Relaxed crystal structures

Ca2Co2GeN (Immm), relaxed in r2SCAN:
{"group": "Immm", "cell": {"a": 3.933, "b": 6.003, "c": 8.761}, "sites": [["Ca", "4i", 0, 0, 0.3167], ["Co", "4g", 0, 0.2093, 0], ["Ge", "2b", 0, 0.5, 0.5], ["N", "2d", 0.5, 0, 0.5]]}

Co9Ge4H2 (Fmm2), relaxed in r2SCAN:
{"group": "Fmm2", "cell": {"a": 12.032, "b": 12.202, "c": 4.401}, "sites": [["Co", "4a", 0, 0, 0], ["Co", "16e", 0.1098, 0.1859, 0.2272], ["Co", "16e", 0.1892, 0.1133, 0.7554], ["Ge", "8c", 0, 0.1508, 0.6948], ["Ge", "8d", 0.1511, 0, 0.3105], ["H", "8b", 0.25, 0.25, 0.2302]]}

TiV6Ge (Pm-3), relaxed in r2SCAN:
{"group": "Pm-3", "cell": {"a": 4.788}, "sites": [["V", "6f", 0.2472, 0, 0.5], ["Ti", "1a", 0, 0, 0], ["Ge", "1b", 0.5, 0.5, 0.5]]}

V6AlGe (P4/mmm), relaxed in r2SCAN:
{"group": "P4/mmm", "cell": {"a": 4.285, "c": 6.058}, "sites": [["Al", "1a", 0, 0, 0], ["V", "1b", 0, 0, 0.5], ["V", "1c", 0.5, 0.5, 0], ["V", "4i", 0, 0.5, 0.2515], ["Ge", "1d", 0.5, 0.5, 0.5]]}
